Relaxed point defects in HfSc2HgS6 (C2/m)

Each is one defect in a periodic cell, named by the atoms that it adds and removes. Nearby atoms may have rearranged, and its site needn't be the most stable one. Unless it was free, the lattice is the bulk crystal's, which may come from another functional.

One S vacancy (Hf5Hg5S29Sc10, charge +2), loosely relaxed in r2SCAN:
49
Lattice="5.2302 -1.8578 8.4124 2.5785 -7.4313 -8.8291 7.8087 9.2892 -0.4167" pbc="T T T"
Sc 7.569 -0.062 -7.659
S 10.134 0.027 -7.487
S 7.108 -1.896 -5.984
Hg 9.148 -1.842 -4.815
Hg 7.402 2.739 -4.173
S 11.203 -1.815 -3.659
S 3.407 -3.753 -3.275
S 3.373 -0.017 -3.303
S 8.121 -3.758 -2.18
S 8.156 -0.043 -2.155
S 8.17 3.678 -2.137
S 8.104 7.426 -2.143
Sc 10.698 -3.786 -2.027
Sc 10.669 -0.254 -1.778
Sc 10.761 3.937 -1.822
Sc 2.872 -1.814 -1.594
S 13.125 -0.047 -1.123
S 5.35 -5.567 -0.745
S 5.325 -1.875 -0.717
S 5.369 1.826 -0.731
S 5.34 5.556 -0.705
Hf 7.785 -1.926 -0.463
Hf 7.886 -5.606 -0.436
S 10.387 1.877 -0.377
Hf 7.83 1.739 -0.341
Hf 7.77 5.7 -0.342
S 10.376 -5.604 -0.175
S 10.329 -1.996 -0.098
S 10.321 5.619 -0.116
S 2.538 -0.006 0.256
Sc 12.784 1.852 0.645
Sc 5.01 -3.708 1.144
Sc 4.974 -0.023 1.132
Sc 5.023 3.68 1.132
S 7.62 3.694 1.245
S 7.538 -7.438 1.295
S 7.569 -3.746 1.289
S 7.589 -0.066 1.314
S 11.929 0.007 2.204
S 12.343 3.697 2.399
S 4.484 -1.876 2.824
S 4.536 1.838 2.822
Hg 6.633 -5.536 3.905
Hg 6.532 -1.866 3.985
Hg 6.592 1.839 3.965
S 8.651 1.83 5.116
S 5.536 -0.017 6.658
Sc 8.132 -0.026 6.821
Hf 5.258 -1.82 8.396

One S vacancy (Hf5Hg5S29Sc10, charge +1, atomic moments summing to 0.6 μB), loosely relaxed in r2SCAN:
49
Lattice="5.2302 -1.8578 8.4124 2.5785 -7.4313 -8.8291 7.8087 9.2892 -0.4167" pbc="T T T"
Sc 7.602 -0.061 -7.699
S 10.151 0.025 -7.496
S 7.127 -1.889 -6.012
Hg 9.152 -1.842 -4.812
Hg 1.402 -3.672 -4.494
Hg 7.364 2.734 -4.189
S 11.19 -1.808 -3.624
S 3.376 -0.01 -3.281
S 3.393 -3.749 -3.239
S 8.119 -3.762 -2.181
S 8.18 3.68 -2.151
S 8.111 7.422 -2.155
S 8.161 -0.048 -2.149
Sc 10.693 -3.779 -1.984
Sc 10.724 3.959 -1.756
Sc 10.668 -0.244 -1.729
Sc 2.866 -1.805 -1.564
S 13.142 -0.053 -1.178
S 5.344 -5.579 -0.777
S 5.368 1.821 -0.753
S 5.331 -1.874 -0.744
S 5.342 5.551 -0.735
Hf 7.787 -1.939 -0.457
Hf 7.86 -5.611 -0.435
Hf 7.833 1.763 -0.357
Hf 7.787 5.668 -0.372
S 10.378 1.879 -0.332
S 10.364 -5.602 -0.146
S 10.32 -1.996 -0.068
S 10.325 5.668 -0.054
Hf 0.019 0.02 -0.002
S 2.542 -0.002 0.281
Sc 12.798 1.832 0.613
Sc 5.01 -3.728 1.11
Sc 4.984 -0.031 1.103
Sc 5.023 3.685 1.097
S 7.543 -7.444 1.298
S 7.571 -3.745 1.29
S 7.595 -0.051 1.305
S 7.607 3.698 1.255
S 11.934 -0.002 2.159
S 12.359 3.682 2.379
S 4.513 -1.878 2.806
S 4.539 1.838 2.791
Hg 6.547 -1.855 3.986
Hg 6.583 1.833 3.959
S 8.624 1.833 5.141
S 5.534 -0.024 6.666
Sc 8.112 -0.022 6.852

One Hg vacancy (Hf5Hg4S30Sc10, charge -1, atomic moments summing to 0.6 μB), loosely relaxed in r2SCAN:
49
Lattice="5.2302 -1.8578 8.4124 2.5785 -7.4313 -8.8291 7.8087 9.2892 -0.4167" pbc="T T T"
Hf 10.376 1.856 -9.233
Sc 7.549 0.043 -7.678
S 10.119 0.005 -7.523
S 7.064 -1.853 -6.011
S 7.311 1.841 -6.012
Hg 9.105 -1.766 -4.839
Hg 9.091 5.478 -4.824
S 11.146 -1.848 -3.668
S 10.891 1.87 -3.65
S 3.323 -3.726 -3.233
S 3.339 -0.013 -3.228
S 8.094 -3.712 -2.145
S 8.058 -0.004 -2.135
S 8.076 3.707 -2.136
S 8.097 7.426 -2.145
Sc 10.667 -3.7 -1.958
Sc 10.654 0.051 -2.01
Sc 10.647 3.665 -1.985
Sc 2.851 -1.88 -1.524
S 13.117 0.009 -1.159
S 5.305 -5.586 -0.7
S 5.303 -1.871 -0.699
S 5.306 1.856 -0.704
S 5.31 5.573 -0.725
Hf 7.786 -5.579 -0.406
Hf 7.832 -1.855 -0.426
Hf 7.823 1.852 -0.43
Hf 7.81 5.574 -0.417
S 10.315 -5.566 -0.139
S 10.313 -1.849 -0.135
S 10.312 1.839 -0.09
S 10.31 5.567 -0.106
S 2.505 -0.003 0.287
Sc 12.777 1.801 0.756
Sc 4.953 -3.735 1.123
Sc 4.958 -0.006 1.114
Sc 4.956 3.73 1.109
S 7.564 -7.434 1.299
S 7.527 -3.722 1.311
S 7.521 -0.002 1.312
S 7.521 3.718 1.308
S 12.282 3.701 2.413
S 4.494 -1.861 2.828
S 4.47 1.86 2.81
Hg 6.532 -1.873 4.005
Hg 6.507 1.87 3.99
S 8.546 1.857 5.166
S 5.52 -0.003 6.686
Sc 8.085 -0.002 6.878

One Sc vacancy (Hf5Hg5S30Sc9, charge -3), relaxed in r2SCAN:
49
Lattice="5.2302 -1.8578 8.4124 2.5785 -7.4313 -8.8291 7.8087 9.2892 -0.4167" pbc="T T T"
Sc 7.537 -0.012 -7.731
S 10.079 0.004 -7.529
S 7.091 -1.871 -6.012
Hg 9.127 -1.836 -4.832
Hg 9.106 1.855 -4.815
Hg 1.323 -3.726 -4.413
S 11.137 -1.796 -3.61
S 11.125 1.857 -3.611
S 3.408 -0.14 -3.355
S 3.333 -3.774 -3.198
S 8.067 -3.703 -2.155
S 8.069 7.424 -2.156
S 7.95 -7.432 -2.136
S 8.094 -0.001 -2.115
S 8.091 3.711 -2.12
Sc 10.659 -3.834 -2.03
Sc 10.658 0.005 -1.873
Sc 10.659 3.714 -1.879
Sc 2.855 -1.739 -1.605
S 13.106 -0.014 -1.102
S 5.291 -5.553 -0.678
S 5.307 -1.862 -0.729
S 5.305 1.855 -0.703
S 5.304 5.579 -0.73
Hf 7.907 -5.634 -0.488
Hf 7.808 -1.875 -0.386
Hf 7.7 1.856 -0.382
Hf 7.811 5.59 -0.401
S 10.291 -5.475 -0.061
S 10.302 -1.871 -0.116
S 10.303 1.86 -0.067
S 10.298 5.585 -0.117
S 2.482 -0.094 0.353
Sc 12.769 1.86 0.669
Sc 4.951 -3.682 1.117
Sc 4.896 0.027 1.065
Sc 4.894 3.675 1.052
S 7.534 -7.431 1.309
S 7.497 -3.726 1.293
S 7.516 -0.016 1.319
S 7.514 3.738 1.316
S 12.306 -0.002 2.408
S 12.319 3.718 2.408
S 4.517 -1.834 2.828
S 4.463 1.854 2.809
Hg 6.58 -1.899 3.999
Hg 6.518 1.889 3.996
S 8.583 1.98 5.045
Hf 5.329 -1.79 8.344

One Sc vacancy (Hf5Hg5S30Sc9, charge -2, atomic moments summing to 0.6 μB), loosely relaxed in r2SCAN:
49
Lattice="5.2302 -1.8578 8.4124 2.5785 -7.4313 -8.8291 7.8087 9.2892 -0.4167" pbc="T T T"
Sc 7.545 -0.014 -7.726
S 10.082 0 -7.537
S 7.086 -1.88 -6.028
Hg 9.112 -1.873 -4.834
Hg 9.106 1.855 -4.824
Hg 1.321 -3.704 -4.416
S 11.124 -1.918 -3.611
S 11.129 1.865 -3.62
S 3.398 0.086 -3.299
S 3.328 -3.645 -3.19
S 7.9 -7.432 -2.158
S 8.089 -3.729 -2.153
S 8.101 7.446 -2.158
S 8.093 -0.012 -2.132
S 8.098 3.726 -2.133
Sc 10.647 -3.861 -1.925
Sc 10.658 -0.016 -1.912
Sc 10.664 3.74 -1.905
Sc 2.848 -1.702 -1.499
S 13.099 -0.028 -1.11
S 5.291 -5.551 -0.678
S 5.309 -1.857 -0.724
S 5.319 1.856 -0.726
S 5.309 5.568 -0.738
Hf 7.876 -5.654 -0.49
Hf 7.816 -1.879 -0.396
Hf 7.721 1.857 -0.411
Hf 7.814 5.593 -0.402
S 10.282 -5.543 -0.07
S 10.306 -1.882 -0.123
S 10.312 1.858 -0.119
S 10.311 5.608 -0.119
S 2.477 -0.025 0.348
Sc 12.769 1.846 0.662
Sc 4.917 0.042 1.046
Sc 4.909 3.669 1.038
Sc 4.971 -3.702 1.121
S 7.53 -7.434 1.304
S 7.51 -3.714 1.297
S 7.529 -0.011 1.304
S 7.519 3.727 1.306
S 12.303 -0.009 2.404
S 12.32 3.704 2.405
S 4.53 -1.824 2.824
S 4.474 1.849 2.811
Hg 6.56 -1.759 4.024
Hg 6.5 1.779 4.021
S 8.566 1.77 5.111
Hf 5.296 -1.777 8.338

One Hf vacancy (Hf4Hg5S30Sc10, charge -4), relaxed in r2SCAN:
49
Lattice="5.2302 -1.8578 8.4124 2.5785 -7.4313 -8.8291 7.8087 9.2892 -0.4167" pbc="T T T"
Sc 7.639 0.032 -7.781
S 10.076 -0.204 -7.39
S 7.017 -1.872 -6.045
Hg 9.126 -1.822 -4.963
Hg 9.181 1.865 -4.898
Hg 1.292 -3.722 -4.423
S 11.097 -1.851 -3.644
S 11.168 1.843 -3.637
S 3.337 -3.719 -3.216
S 3.275 0.001 -3.238
S 8.11 7.249 -2.247
S 8.099 -3.689 -2.135
S 8.103 0 -2.129
S 8.104 3.674 -2.144
Sc 10.634 -3.716 -1.937
Sc 10.732 -0.009 -1.862
Sc 10.644 3.713 -1.948
Sc 2.733 -1.816 -1.476
S 13.076 -0.01 -1.114
S 5.294 -5.557 -0.727
S 5.304 -1.893 -0.747
S 5.311 1.878 -0.739
S 5.294 5.551 -0.736
Hf 7.807 -5.701 -0.408
Hf 7.797 -1.869 -0.422
Hf 7.818 1.863 -0.415
Hf 7.805 5.692 -0.427
S 10.319 -5.56 -0.098
S 10.304 -1.887 -0.095
S 10.313 1.884 -0.093
S 10.319 5.548 -0.111
S 2.537 0.001 0.279
Sc 12.881 1.808 0.641
Sc 4.882 -0.004 1.025
Sc 4.969 -3.721 1.108
Sc 4.981 3.708 1.103
S 7.509 -3.682 1.307
S 7.512 -0.007 1.292
S 7.517 3.679 1.301
S 7.506 -7.258 1.412
S 12.339 -0.01 2.403
S 12.278 3.714 2.378
S 4.447 -1.854 2.801
S 4.52 1.84 2.807
Hg 6.435 -1.874 4.059
Hg 6.489 1.812 4.129
S 8.598 1.863 5.212
S 5.541 0.194 6.559
Sc 7.977 -0.041 6.946

One interstitial S atom (Hf5Hg5S31Sc10, charge -2), loosely relaxed in r2SCAN:
51
Lattice="5.2302 -1.8578 8.4124 2.5785 -7.4313 -8.8291 7.8087 9.2892 -0.4167" pbc="T T T"
Sc 7.504 -0.009 -7.791
S 10.057 -0.05 -7.586
S 2.15 -5.944 -7.061
S 3.992 -3.687 -6.172
S 7.038 -1.872 -6.083
Hg 9.078 -1.845 -4.922
Hg 1.851 -3.735 -4.812
Hg 9.05 1.864 -4.821
S 11.103 -1.83 -3.737
S 11.103 1.888 -3.64
S 3.256 -0.055 -3.3
S 3.486 -3.753 -2.929
S 8.057 0.031 -2.214
S 8.15 3.707 -2.166
S 8.061 7.387 -2.215
Sc 10.603 -3.708 -2.056
S 8.069 -7.327 -1.996
S 8.07 -3.817 -1.979
Sc 10.632 0.012 -1.98
Sc 10.742 3.71 -1.828
Sc 2.82 -1.886 -1.505
S 13.046 -0.019 -1.206
S 5.301 1.85 -0.8
S 5.297 5.579 -0.799
S 5.239 -1.807 -0.738
S 5.393 -5.584 -0.514
Hf 7.734 -1.847 -0.51
Hf 7.782 1.865 -0.47
Hf 7.79 5.574 -0.484
S 10.49 -5.581 -0.387
S 10.28 -1.862 -0.195
S 10.279 1.802 -0.087
S 10.258 5.583 -0.032
Hf 8.031 -5.571 0.168
S 2.463 0.026 0.253
Sc 12.717 1.837 0.752
Sc 4.982 3.714 1.045
Sc 4.917 0.028 1.059
Sc 4.894 -3.701 1.183
S 7.487 0.058 1.26
S 7.519 3.711 1.265
S 7.356 -3.346 1.366
S 12.231 -0.086 2.411
S 12.541 3.709 2.523
S 4.368 -1.765 2.824
S 4.418 1.889 2.753
Hg 6.463 1.849 3.905
Hg 6.418 -1.828 3.985
S 8.512 1.851 5.041
Sc 8.027 -0.025 6.766
Hf 12.984 7.42 7.875

One interstitial Hg atom (Hf5Hg6S30Sc10, charge +2), relaxed in r2SCAN:
51
Lattice="5.2302 -1.8578 8.4124 2.5785 -7.4313 -8.8291 7.8087 9.2892 -0.4167" pbc="T T T"
S 10.076 -0.017 -7.554
S 6.988 -1.921 -5.965
Hg 9.088 1.839 -4.85
Hg 5.459 -3.687 -4.762
Hg 9.059 -1.902 -4.788
S 11.134 -1.86 -3.701
S 11.142 1.853 -3.69
S 3.461 -3.723 -3.317
S 3.322 0.003 -3.278
S 8.036 -3.703 -2.168
S 8.061 -0.004 -2.157
S 8.105 3.708 -2.182
S 8.106 7.426 -2.191
Sc 10.646 -3.709 -1.998
Sc 10.634 -0.012 -2
Sc 10.66 3.604 -1.916
Sc 2.846 -1.761 -1.513
S 13.095 0.006 -1.147
S 5.29 -5.589 -0.698
S 5.291 -1.859 -0.712
S 5.28 1.838 -0.716
S 5.29 5.593 -0.733
Hf 7.817 5.573 -0.467
Hf 7.788 -5.591 -0.445
Hf 7.806 -1.835 -0.408
Hf 7.791 1.859 -0.443
S 10.295 -1.859 -0.154
S 10.323 5.569 -0.224
S 10.3 -5.567 -0.148
S 10.299 1.829 -0.125
S 2.484 0.022 0.272
Sc 12.746 -1.796 0.634
Sc 12.757 1.843 0.729
Sc 4.978 3.723 0.977
Sc 4.938 -3.719 1.135
Sc 4.928 -0.061 1.082
S 7.542 -7.444 1.288
S 7.532 -3.727 1.292
S 7.485 0.022 1.31
S 7.509 3.726 1.274
S 12.268 -0.038 2.401
S 12.337 3.709 2.44
S 4.442 -1.843 2.819
S 4.4 1.932 2.862
Hg 6.676 -5.579 3.798
Hg 6.492 -1.851 3.983
Hg 6.47 1.906 4.041
S 8.545 1.867 5.128
S 5.482 -0.007 6.656
Sc 8.056 0.015 6.823
Hf 13.013 7.415 7.96

One interstitial Hg atom (Hf5Hg6S30Sc10, charge +1, atomic moments summing to 0.7 μB), loosely relaxed in r2SCAN:
51
Lattice="5.2302 -1.8578 8.4124 2.5785 -7.4313 -8.8291 7.8087 9.2892 -0.4167" pbc="T T T"
Sc 7.515 0.041 -7.767
S 10.086 0.002 -7.558
S 7.072 -1.876 -6.038
Hg 9.144 -1.848 -4.893
Hg 9.076 1.856 -4.86
Hg 5.796 -3.702 -4.174
S 11.166 -1.854 -3.706
S 11.122 1.868 -3.69
S 3.319 -0.018 -3.27
S 3.271 -3.717 -3.248
S 8.057 -3.716 -2.176
S 8.06 -0.013 -2.179
S 8.068 3.713 -2.178
S 8.068 7.435 -2.177
Sc 10.66 -3.711 -2.016
Sc 10.636 -0.006 -2.009
Sc 10.627 3.661 -1.935
Sc 2.813 -1.81 -1.513
S 13.092 0.008 -1.17
S 5.282 -5.575 -0.733
S 5.285 -1.867 -0.746
S 5.282 1.837 -0.745
S 5.295 5.591 -0.745
Hf 7.782 1.851 -0.464
Hf 7.799 5.576 -0.454
Hf 7.788 -5.594 -0.431
Hf 7.794 -1.843 -0.424
S 10.298 -5.568 -0.175
S 10.292 -1.863 -0.176
S 10.293 5.571 -0.162
S 10.283 1.829 -0.148
S 2.476 0.021 0.277
Sc 12.738 1.846 0.683
Sc 4.966 3.717 1.013
Sc 4.932 -3.714 1.106
Sc 4.932 -0.036 1.074
S 7.511 -7.436 1.285
S 7.515 -3.722 1.278
S 7.503 0.006 1.282
S 7.517 3.713 1.263
S 12.261 -0.012 2.384
S 12.231 3.71 2.365
S 4.46 -1.85 2.803
S 4.493 1.878 2.797
Hg 14.288 3.712 3.502
Hg 6.564 1.849 3.942
Hg 6.505 -1.862 3.971
S 8.585 1.852 5.131
S 5.484 0.003 6.652
Sc 8.057 -0.003 6.823
Hf 13.007 7.433 7.956

One interstitial Sc atom (Hf5Hg5S30Sc11, charge +3), loosely relaxed in r2SCAN:
51
Lattice="5.2302 -1.8578 8.4124 2.5785 -7.4313 -8.8291 7.8087 9.2892 -0.4167" pbc="T T T"
Sc 7.536 0.006 -7.662
S 10.12 0.026 -7.554
Sc 4.712 -5.586 -6.751
S 7.089 -1.885 -5.997
Hg 9.15 -1.848 -4.858
Hg 9.03 1.838 -4.793
S 11.199 -1.834 -3.693
S 11.141 1.87 -3.738
S 3.358 -3.748 -3.327
S 3.356 -0.012 -3.224
S 8.125 -3.705 -2.169
S 8.079 -0.009 -2.164
S 8.074 3.727 -2.163
S 8.127 7.415 -2.176
Sc 10.723 -3.624 -2.012
Sc 10.644 0.02 -2.016
Sc 10.634 3.696 -2.009
Sc 2.915 -1.938 -1.62
S 13.087 0.037 -1.094
S 5.278 -5.613 -0.675
S 5.317 -1.876 -0.718
S 5.301 1.856 -0.685
S 5.317 5.59 -0.713
Hf 7.698 -5.492 -0.518
Hf 7.794 1.857 -0.467
Hf 7.85 -1.843 -0.407
Hf 7.851 5.562 -0.406
S 10.332 -1.852 -0.162
S 10.29 1.859 -0.172
S 10.335 5.575 -0.174
S 10.298 -5.648 0.001
S 2.486 0.061 0.407
Sc 12.615 1.85 0.793
Sc 5.087 -0.087 1.068
Sc 5.088 3.801 1.072
Sc 4.957 -3.718 1.164
S 7.519 -7.436 1.329
S 7.544 -3.734 1.283
S 7.575 0.009 1.314
S 7.58 3.71 1.312
S 12.237 3.734 2.448
S 12.221 -0.023 2.451
S 4.504 -1.832 2.83
S 4.493 1.858 2.826
Hg 14.28 3.722 3.609
Hg 6.547 -1.862 3.999
Hg 6.496 1.857 4.127
S 8.58 1.868 5.183
S 5.52 0.005 6.681
Sc 8.104 -0.015 6.814
Hf 12.925 7.347 7.874

One interstitial Sc atom (Hf5Hg5S30Sc11, charge +2, atomic moments summing to 0.6 μB), relaxed in r2SCAN:
51
Lattice="5.2302 -1.8578 8.4124 2.5785 -7.4313 -8.8291 7.8087 9.2892 -0.4167" pbc="T T T"
S 5.068 -3.8 -8.394
Sc 7.539 0.003 -7.683
S 10.123 0.017 -7.542
Sc 4.736 -5.638 -6.736
S 7.091 -1.891 -6.013
Hg 9.143 -1.861 -4.858
Hg 9.037 1.84 -4.794
S 11.184 -1.842 -3.681
S 11.141 1.878 -3.722
S 3.32 -3.721 -3.298
S 3.328 -0.007 -3.23
S 8.129 -3.714 -2.153
S 8.089 -0.007 -2.161
S 8.085 3.717 -2.162
S 8.087 7.413 -2.167
Sc 10.715 -3.627 -1.987
Sc 10.656 0.021 -1.991
Sc 10.638 3.714 -1.991
Sc 2.878 -1.893 -1.576
S 13.1 0.011 -1.121
S 5.331 -1.908 -0.764
S 5.289 -5.609 -0.696
S 5.309 1.859 -0.726
S 5.317 5.578 -0.716
Hf 7.717 -5.502 -0.497
Hf 7.825 -1.823 -0.394
Hf 7.799 1.854 -0.449
Hf 7.85 5.57 -0.427
S 10.302 1.862 -0.161
S 10.331 5.582 -0.152
S 10.332 -1.854 -0.147
S 2.498 0.03 0.358
Sc 12.661 1.833 0.749
Sc 5.031 -0.079 1.02
Sc 4.962 -3.718 1.139
Sc 5.087 3.771 1.066
S 7.513 -7.421 1.349
S 7.543 -3.724 1.294
S 7.559 0.014 1.311
S 7.58 3.715 1.305
S 12.239 -0.02 2.432
S 12.236 3.724 2.41
S 4.488 -1.838 2.802
S 4.556 1.813 2.781
Hg 14.26 3.727 3.605
Hg 6.524 -1.852 3.983
Hg 6.475 1.933 4.196
S 8.594 1.877 5.216
S 5.517 0.008 6.686
Sc 8.101 -0.005 6.814
Hf 12.972 7.381 7.924

One interstitial Hf atom (Hf6Hg5S30Sc10, charge +4), relaxed in r2SCAN:
51
Lattice="5.2302 -1.8578 8.4124 2.5785 -7.4313 -8.8291 7.8087 9.2892 -0.4167" pbc="T T T"
Sc 7.543 0.018 -7.738
S 2.673 -5.462 -6.99
S 6.539 -5.445 -6.096
Hf 4.363 -3.764 -6.149
S 6.611 -1.957 -6.095
S 7.155 1.773 -5.92
Hg 8.623 -1.939 -4.768
Hg 9.238 1.813 -4.821
S 10.81 -1.798 -3.857
S 3.535 -3.738 -3.663
S 11.29 1.864 -3.664
S 3.459 -0.019 -3.324
S 8.157 3.699 -2.166
S 8.169 7.413 -2.194
S 8.004 -3.648 -2.1
Sc 10.64 -3.625 -2.135
S 8.09 0.012 -2.096
Sc 10.705 0.008 -2.012
Sc 10.7 3.627 -1.959
Sc 2.973 -1.825 -1.601
S 13.168 0.072 -1.012
S 5.299 5.594 -0.791
S 5.298 1.852 -0.723
Hf 7.741 -5.578 -0.591
S 5.374 -1.938 -0.577
S 5.317 -5.59 -0.535
Hf 7.872 9.166 -0.482
Hf 7.895 -1.742 -0.367
Hf 7.803 1.883 -0.396
Hf 7.816 5.55 -0.448
S 10.367 5.573 -0.259
S 10.311 -5.556 -0.23
S 10.366 -1.845 -0.215
S 10.337 1.861 -0.137
S 2.552 -0.031 0.158
Sc 12.68 1.838 0.869
Sc 4.981 3.748 0.966
Sc 4.94 -0.038 1.105
Sc 4.846 -3.73 1.273
S 7.478 3.75 1.315
S 7.543 7.401 1.281
S 7.89 -3.864 1.443
S 7.51 0.05 1.36
S 12.187 3.702 2.548
S 4.514 -1.802 2.9
Hg 14.297 3.7 3.557
Hg 6.615 -1.838 3.966
Hg 5.955 1.99 4.101
S 8.144 1.877 5.015
S 5.473 -0.042 6.681
Sc 8.104 -0.036 6.718

One interstitial Hf atom (Hf6Hg5S30Sc10, charge +3, atomic moments summing to 0.6 μB), loosely relaxed in r2SCAN:
51
Lattice="5.2302 -1.8578 8.4124 2.5785 -7.4313 -8.8291 7.8087 9.2892 -0.4167" pbc="T T T"
Sc 7.552 0.036 -7.744
S 2.594 -5.512 -6.988
Hf 4.408 -3.739 -6.155
S 6.582 -1.975 -6.109
Hg 9.218 1.806 -4.834
Hg 8.565 -1.974 -4.712
S 10.779 -1.809 -3.831
S 11.276 1.851 -3.687
S 3.527 -3.74 -3.642
S 3.431 -0.013 -3.325
S 8.161 3.706 -2.161
S 8.166 7.419 -2.179
S 8.01 -3.658 -2.079
Sc 10.625 -3.643 -2.121
S 8.087 0.016 -2.091
Sc 10.689 0.022 -2.008
Sc 10.724 3.613 -1.961
Sc 2.955 -1.817 -1.596
S 13.166 0.054 -1.044
S 5.307 5.609 -0.781
S 5.307 1.846 -0.74
S 5.34 -5.59 -0.574
S 5.375 -1.912 -0.614
Hf 7.805 -5.59 -0.472
Hf 7.89 -1.773 -0.358
Hf 7.818 1.878 -0.398
Hf 7.832 5.562 -0.44
S 10.382 5.568 -0.273
S 10.34 -5.562 -0.239
S 10.369 -1.838 -0.21
S 10.343 1.858 -0.133
Hf 0.067 -0.082 -0.04
S 2.554 -0.026 0.176
Sc 12.74 1.848 0.826
Sc 4.996 3.738 0.943
Sc 4.952 -0.029 1.093
Sc 4.912 -3.726 1.226
S 7.485 3.751 1.32
S 7.543 7.396 1.294
S 7.805 -3.811 1.445
S 7.51 0.06 1.363
S 12.369 -0.067 2.473
S 12.215 3.708 2.489
S 3.976 1.983 2.71
S 4.5 -1.807 2.868
Hg 14.286 3.7 3.595
Hg 6.585 -1.84 3.964
Hg 5.958 1.981 4.114
S 8.159 1.87 5.023
S 5.474 -0.041 6.695
Sc 8.083 -0.037 6.725

S in place of one Hg atom (Hf5Hg4S31Sc10, charge +2), loosely relaxed in r2SCAN:
50
Lattice="5.2302 -1.8578 8.4124 2.5785 -7.4313 -8.8291 7.8087 9.2892 -0.4167" pbc="T T T"
Sc 7.614 -0.106 -7.824
S 10.128 0.029 -7.515
S 7.079 -1.787 -6.01
S 7.269 1.914 -5.886
Hg 9.135 -1.793 -4.852
Hg 9.135 5.496 -4.889
S 10.273 1.902 -4.273
S 8.271 1.878 -4.205
S 11.18 -1.799 -3.674
S 3.36 -3.761 -3.275
S 3.4 -0.016 -3.276
S 8.124 -3.682 -2.141
S 8.076 -0.049 -2.057
S 8.069 3.73 -2.066
S 8.12 7.418 -2.146
Sc 10.688 -3.729 -2.007
Sc 10.624 -0.099 -1.903
Sc 10.624 3.796 -1.95
Sc 2.89 -1.839 -1.577
S 13.119 -0.014 -1.144
S 5.328 -5.535 -0.82
S 5.335 -1.868 -0.668
S 5.345 1.847 -0.661
S 5.348 5.537 -0.717
Hf 7.886 -5.585 -0.487
Hf 7.85 5.626 -0.366
Hf 7.813 -1.909 -0.324
Hf 7.81 1.84 -0.312
S 10.355 -5.572 -0.166
S 10.373 1.859 -0.228
S 10.348 5.565 -0.153
S 10.36 -1.856 -0.103
Hf 0.051 0.014 -0.043
S 2.537 -0.004 0.265
Sc 12.861 1.971 0.499
Sc 4.984 -3.715 1.139
Sc 4.962 -0.019 1.182
Sc 4.976 3.694 1.175
S 7.552 -7.415 1.25
S 7.556 -3.78 1.315
S 7.57 3.73 1.345
S 7.574 -0.019 1.369
S 12.314 3.615 2.353
S 4.502 -1.906 2.861
S 4.492 1.857 2.869
Hg 6.564 -1.892 4.003
Hg 6.553 1.871 4.013
S 8.624 1.871 5.141
S 5.553 -0.012 6.637
Sc 8.142 -0.008 6.827

S in place of one Hg atom (Hf5Hg4S31Sc10, charge +1, atomic moments summing to 0.7 μB), loosely relaxed in r2SCAN:
50
Lattice="5.2302 -1.8578 8.4124 2.5785 -7.4313 -8.8291 7.8087 9.2892 -0.4167" pbc="T T T"
Sc 7.62 -0.098 -7.815
S 10.14 0.03 -7.518
S 7.359 1.883 -6.07
S 7.08 -1.808 -6.014
Hg 9.125 5.506 -4.873
Hg 9.127 -1.791 -4.843
S 8.259 1.838 -4.296
S 10.301 1.872 -4.152
S 11.173 -1.816 -3.67
S 3.354 -3.744 -3.27
S 3.382 -0.009 -3.262
S 8.126 -3.684 -2.139
S 8.121 7.419 -2.14
Sc 10.689 -3.721 -1.986
S 8.079 -0.05 -2.019
S 8.07 3.738 -2.039
Sc 10.606 3.772 -1.982
Sc 10.616 -0.067 -1.937
Sc 2.885 -1.846 -1.565
S 13.122 -0.005 -1.165
S 5.326 -5.535 -0.816
S 5.336 -1.861 -0.675
S 5.344 1.847 -0.663
S 5.348 5.53 -0.725
Hf 7.862 -5.58 -0.475
Hf 7.851 5.607 -0.365
Hf 7.821 -1.9 -0.331
Hf 7.822 1.85 -0.31
S 10.349 -5.569 -0.158
S 10.375 1.863 -0.218
S 10.353 5.559 -0.156
S 10.363 -1.847 -0.12
Hf 0.038 0.008 -0.03
S 2.536 -0.005 0.274
Sc 12.858 1.962 0.533
Sc 4.992 -3.715 1.128
Sc 4.969 -0.015 1.171
Sc 4.978 3.702 1.164
S 7.563 -7.41 1.252
S 7.559 -3.776 1.325
S 7.567 -0.018 1.382
S 7.564 3.727 1.367
S 12.317 3.654 2.351
S 4.498 -1.895 2.848
S 4.49 1.856 2.859
Hg 6.553 -1.886 4.004
Hg 6.548 1.864 4.008
S 8.607 1.867 5.157
S 5.549 -0.008 6.646
Sc 8.13 -0.007 6.851

S in place of one Sc atom (Hf5Hg5S31Sc9, charge +1), loosely relaxed in r2SCAN:
50
Lattice="5.2302 -1.8578 8.4124 2.5785 -7.4313 -8.8291 7.8087 9.2892 -0.4167" pbc="T T T"
Sc 7.561 -0.004 -7.679
S 10.154 -0.053 -7.467
S 7.098 -1.879 -6.012
Hg 9.124 -1.904 -4.812
Hg 9.128 1.863 -4.842
Hg 1.305 -3.688 -4.404
S 11.19 1.857 -3.701
S 11.168 -1.97 -3.64
S 3.35 -3.605 -3.235
S 8.139 0.001 -2.158
S 8.134 3.719 -2.154
S 8.115 -3.706 -2.085
S 8.108 7.427 -2.098
Sc 10.726 0.005 -1.989
Sc 10.723 3.709 -1.997
Sc 10.661 -3.683 -1.816
Sc 2.844 -1.881 -1.417
S 13.202 0.001 -1.145
S 5.397 -5.581 -0.731
S 5.326 -1.854 -0.728
S 5.361 1.866 -0.718
S 5.329 5.576 -0.707
Hf 7.822 -1.791 -0.424
Hf 7.8 1.861 -0.425
Hf 7.825 5.521 -0.419
Hf 7.874 -5.474 -0.274
Hf 7.865 9.188 -0.281
S 10.37 1.86 -0.184
S 10.331 -5.57 -0.1
S 10.342 -1.812 -0.101
S 10.345 5.535 -0.119
S 2.514 0.005 0.3
Sc 12.801 1.849 0.688
Sc 4.973 -3.72 1.119
Sc 4.975 0.041 1.056
Sc 4.995 3.691 1.088
S 7.575 -7.43 1.315
S 7.553 0.015 1.328
S 7.579 3.702 1.324
S 7.561 -3.653 1.364
S 12.313 0.006 2.405
S 12.319 3.711 2.391
S 4.394 -1.843 2.765
S 4.384 1.858 2.79
Hg 6.382 -1.812 3.974
Hg 6.386 1.821 3.975
S 8.362 -1.618 5.295
S 8.366 1.637 5.299
S 5.707 0.006 6.642
S 7.84 0.012 6.664
